Relaxed structures: Fm-3m Mg2Sn(111) on Fm-3m Xe(111)

7 cells of Mg2Sn(111) on 9 of Xe(111), with [3-1-2] along [10-1]; the film is strained by +3.0% and +3.0% in the plane and −1.2% along its normal. The learned potential PET-MAD placed the film on the substrate, for up to three pairs of terminations. DFT then relaxed up to 6 Å on each side of the interface, with the rest of the substrate held and the rest of the film rigid, and the same atoms of each slab alone.

The interface (84 Mg, 42 Sn and 54 Xe atoms), relaxed in r2SCAN+rVV10:
180
Lattice="12.9845 0 0 -6.4922 11.2449 0 0 0 56" pbc="T T F"
Xe 2.155 1.24 6.877
Xe 6.484 1.24 6.877
Xe 10.812 1.24 6.877
Xe -0.009 4.989 6.877
Xe 4.32 4.989 6.877
Xe 8.648 4.989 6.877
Xe -2.173 8.737 6.877
Xe 2.155 8.737 6.877
Xe 6.484 8.737 6.877
Xe -0.012 2.498 10.491
Xe 4.316 2.498 10.491
Xe 8.644 2.498 10.491
Xe -2.176 6.246 10.491
Xe 2.152 6.246 10.491
Xe 6.48 6.246 10.491
Xe -4.34 9.995 10.491
Xe -0.012 9.995 10.491
Xe 4.316 9.995 10.491
Xe 0 0 14.101
Xe 4.328 0 14.101
Xe 8.656 0 14.101
Xe -2.164 3.748 14.101
Xe 2.164 3.748 14.101
Xe 6.492 3.748 14.101
Xe -4.328 7.497 14.101
Xe 0 7.497 14.101
Xe 4.328 7.497 14.101
Xe 2.164 1.249 17.635
Xe 6.492 1.249 17.635
Xe 10.82 1.249 17.635
Xe 0 4.998 17.635
Xe 4.328 4.998 17.635
Xe 8.656 4.998 17.635
Xe -2.164 8.746 17.635
Xe 2.164 8.746 17.635
Xe 6.492 8.746 17.635
Xe -0.027 2.505 21.222
Xe 4.316 2.495 21.225
Xe 8.665 2.518 21.215
Xe -2.146 6.244 21.216
Xe 6.507 6.241 21.158
Xe 2.156 6.252 21.173
Xe -4.316 10.008 21.228
Xe 0.013 10.016 21.225
Xe 4.33 10.002 21.172
Xe 4.34 7.497 24.647
Xe 8.671 7.455 24.742
Xe 8.668 0.006 24.782
Xe 6.456 3.747 24.755
Xe 2.115 3.757 24.762
Xe 0.016 7.519 24.775
Xe 6.512 11.201 24.769
Xe 10.796 3.717 24.923
Xe -2.174 11.233 24.961
Mg 1.474 0.488 28.592
Mg 6.114 2.094 28.594
Mg 10.752 3.699 28.577
Mg 2.4 5.308 28.59
Mg 7.039 6.909 28.588
Mg -1.308 8.517 28.596
Mg 3.334 10.126 28.589
Sn 11.672 1.023 29.112
Sn 3.331 2.626 29.105
Sn 7.971 4.234 29.11
Sn -0.382 5.836 29.115
Sn 4.255 7.446 29.116
Sn -4.093 9.056 29.103
Sn 0.543 10.656 29.103
Mg 8.9 1.554 30.209
Mg 0.549 3.163 30.21
Mg 5.184 4.768 30.209
Mg -3.162 6.371 30.209
Mg 1.478 7.982 30.209
Mg 6.115 9.586 30.209
Mg -2.233 11.193 30.21
Mg 11.679 1.025 32.072
Mg 3.334 2.627 32.069
Mg 7.972 4.236 32.071
Mg -0.377 5.842 32.074
Mg 4.26 7.449 32.078
Mg -4.085 9.057 32.068
Mg 0.549 10.662 32.068
Sn 8.894 1.559 33.079
Sn 0.547 3.165 33.079
Sn 5.184 4.772 33.079
Sn -3.163 6.378 33.079
Sn 1.474 7.984 33.079
Sn 6.111 9.591 33.079
Sn -2.236 11.197 33.079
Mg 1.473 0.488 34.02
Mg 6.11 2.094 34.02
Mg 10.747 3.701 34.02
Mg 2.4 5.307 34.02
Mg 7.037 6.913 34.02
Mg -1.31 8.52 34.02
Mg 3.328 10.126 34.02
Mg 8.894 1.558 35.98
Mg 0.547 3.165 35.98
Mg 5.184 4.771 35.98
Mg -3.163 6.378 35.98
Mg 1.474 7.984 35.98
Mg 6.111 9.591 35.98
Mg -2.236 11.197 35.98
Sn 1.474 0.488 36.92
Sn 6.111 2.094 36.92
Sn 10.749 3.701 36.92
Sn 2.401 5.307 36.92
Sn 7.039 6.913 36.92
Sn -1.308 8.52 36.92
Sn 3.329 10.126 36.92
Mg 11.675 1.023 37.861
Mg 3.328 2.63 37.861
Mg 7.965 4.236 37.861
Mg -0.382 5.843 37.861
Mg 4.255 7.449 37.861
Mg -4.092 9.055 37.861
Mg 0.545 10.662 37.861
Mg 1.474 0.487 39.821
Mg 6.112 2.094 39.821
Mg 10.749 3.7 39.821
Mg 2.402 5.307 39.821
Mg 7.039 6.913 39.821
Mg -1.308 8.52 39.821
Mg 3.329 10.126 39.821
Sn 11.676 1.023 40.761
Sn 3.329 2.63 40.761
Sn 7.966 4.236 40.761
Sn -0.381 5.843 40.761
Sn 4.256 7.449 40.761
Sn -4.091 9.055 40.761
Sn 0.547 10.662 40.761
Mg 8.892 1.559 41.702
Mg 0.545 3.165 41.702
Mg 5.183 4.772 41.702
Mg -3.165 6.378 41.702
Mg 1.473 7.984 41.702
Mg 6.11 9.591 41.702
Mg -2.237 11.197 41.702
Mg 11.676 1.023 43.662
Mg 3.329 2.629 43.662
Mg 7.966 4.236 43.662
Mg -0.381 5.842 43.662
Mg 4.257 7.449 43.662
Mg -4.091 9.055 43.662
Mg 0.547 10.662 43.662
Sn 8.894 1.559 44.602
Sn 0.547 3.165 44.602
Sn 5.184 4.772 44.602
Sn -3.163 6.378 44.602
Sn 1.474 7.984 44.602
Sn 6.111 9.591 44.602
Sn -2.236 11.197 44.602
Mg 1.475 0.489 45.584
Mg 6.112 2.096 45.584
Mg 10.75 3.702 45.584
Mg 2.403 5.309 45.584
Mg 7.04 6.915 45.584
Mg -1.307 8.521 45.584
Mg 3.33 10.128 45.584
Mg 8.896 1.559 47.482
Mg 0.549 3.166 47.482
Mg 5.186 4.772 47.482
Mg -3.161 6.379 47.482
Mg 1.476 7.985 47.482
Mg 6.114 9.592 47.482
Mg -2.233 11.198 47.482
Sn 1.474 0.484 48.548
Sn 6.111 2.09 48.548
Sn 10.748 3.697 48.548
Sn 2.401 5.303 48.548
Sn 7.039 6.91 48.548
Sn -1.309 8.516 48.548
Sn 3.329 10.122 48.548
Mg 11.676 1.023 49.123
Mg 3.329 2.629 49.123
Mg 7.966 4.236 49.123
Mg -0.381 5.842 49.123
Mg 4.256 7.448 49.123
Mg -4.091 9.055 49.123
Mg 0.546 10.661 49.123

The strained slab of Fm-3m Mg2Sn(111) alone (84 Mg and 42 Sn atoms), relaxed in r2SCAN+rVV10:
126
Lattice="12.9845 0 0 -6.4922 11.2449 0 0 0 33.6" pbc="T T F"
Mg 1.475 0.487 6.526
Mg 6.112 2.093 6.522
Mg 10.746 3.699 6.522
Mg 2.401 5.306 6.521
Mg 7.038 6.911 6.526
Mg -1.309 8.52 6.525
Mg 3.328 10.126 6.524
Sn 11.673 1.021 7.093
Sn 3.327 2.628 7.092
Sn 7.965 4.234 7.094
Sn -0.384 5.839 7.093
Sn 4.253 7.447 7.093
Sn -4.094 9.053 7.093
Sn 0.544 10.661 7.093
Mg 8.895 1.556 8.157
Mg 0.547 3.163 8.157
Mg 5.184 4.767 8.157
Mg -3.162 6.373 8.158
Mg 1.476 7.98 8.156
Mg 6.113 9.587 8.156
Mg -2.234 11.193 8.157
Mg 4.261 7.449 10.05
Mg 11.68 1.023 10.051
Mg 3.332 2.63 10.051
Mg 7.97 4.237 10.052
Mg -0.378 5.843 10.051
Mg -4.087 9.055 10.05
Mg 0.551 10.662 10.05
Sn 8.894 1.559 11.035
Sn 0.547 3.165 11.035
Sn 5.184 4.772 11.035
Sn -3.163 6.378 11.035
Sn 1.474 7.984 11.035
Sn 6.111 9.591 11.035
Sn -2.236 11.197 11.035
Mg 1.473 0.488 11.976
Mg 6.11 2.094 11.976
Mg 10.747 3.701 11.976
Mg 2.4 5.307 11.976
Mg 7.037 6.913 11.976
Mg -1.31 8.52 11.976
Mg 3.328 10.126 11.976
Mg 8.894 1.558 13.936
Mg 0.547 3.165 13.936
Mg 5.184 4.771 13.936
Mg -3.163 6.378 13.936
Mg 1.474 7.984 13.936
Mg 6.111 9.591 13.936
Mg -2.236 11.197 13.936
Sn 1.474 0.488 14.876
Sn 6.111 2.094 14.876
Sn 10.749 3.701 14.876
Sn 2.401 5.307 14.876
Sn 7.039 6.913 14.876
Sn -1.308 8.52 14.876
Sn 3.329 10.126 14.876
Mg 11.675 1.023 15.817
Mg 3.328 2.63 15.817
Mg 7.965 4.236 15.817
Mg -0.382 5.843 15.817
Mg 4.255 7.449 15.817
Mg -4.092 9.055 15.817
Mg 0.545 10.662 15.817
Mg 1.474 0.487 17.777
Mg 6.112 2.094 17.777
Mg 10.749 3.7 17.777
Mg 2.402 5.307 17.777
Mg 7.039 6.913 17.777
Mg -1.308 8.52 17.777
Mg 3.329 10.126 17.777
Sn 11.676 1.023 18.717
Sn 3.329 2.63 18.717
Sn 7.966 4.236 18.717
Sn -0.381 5.843 18.717
Sn 4.256 7.449 18.717
Sn -4.091 9.055 18.717
Sn 0.547 10.662 18.717
Mg 8.892 1.559 19.658
Mg 0.545 3.165 19.658
Mg 5.183 4.772 19.658
Mg -3.165 6.378 19.658
Mg 1.473 7.984 19.658
Mg 6.11 9.591 19.658
Mg -2.237 11.197 19.658
Mg 11.676 1.023 21.618
Mg 3.329 2.629 21.618
Mg 7.966 4.236 21.618
Mg -0.381 5.842 21.618
Mg 4.257 7.449 21.618
Mg -4.091 9.055 21.618
Mg 0.547 10.662 21.618
Sn 8.894 1.559 22.558
Sn 0.547 3.165 22.558
Sn 5.184 4.772 22.558
Sn -3.163 6.378 22.558
Sn 1.474 7.984 22.558
Sn 6.111 9.591 22.558
Sn -2.236 11.197 22.558
Mg 1.475 0.489 23.54
Mg 6.112 2.096 23.54
Mg 10.75 3.702 23.54
Mg 2.403 5.309 23.54
Mg 7.04 6.915 23.54
Mg -1.307 8.521 23.54
Mg 3.33 10.128 23.54
Mg 8.896 1.559 25.438
Mg 0.549 3.166 25.438
Mg 5.186 4.772 25.438
Mg -3.161 6.379 25.438
Mg 1.476 7.985 25.438
Mg 6.114 9.592 25.438
Mg -2.233 11.198 25.438
Sn 1.474 0.484 26.504
Sn 6.111 2.09 26.504
Sn 10.748 3.697 26.504
Sn 2.401 5.303 26.504
Sn 7.039 6.91 26.504
Sn -1.309 8.516 26.504
Sn 3.329 10.122 26.504
Mg 11.676 1.023 27.079
Mg 3.329 2.629 27.079
Mg 7.966 4.236 27.079
Mg -0.381 5.842 27.079
Mg 4.256 7.448 27.079
Mg -4.091 9.055 27.079
Mg 0.546 10.661 27.079
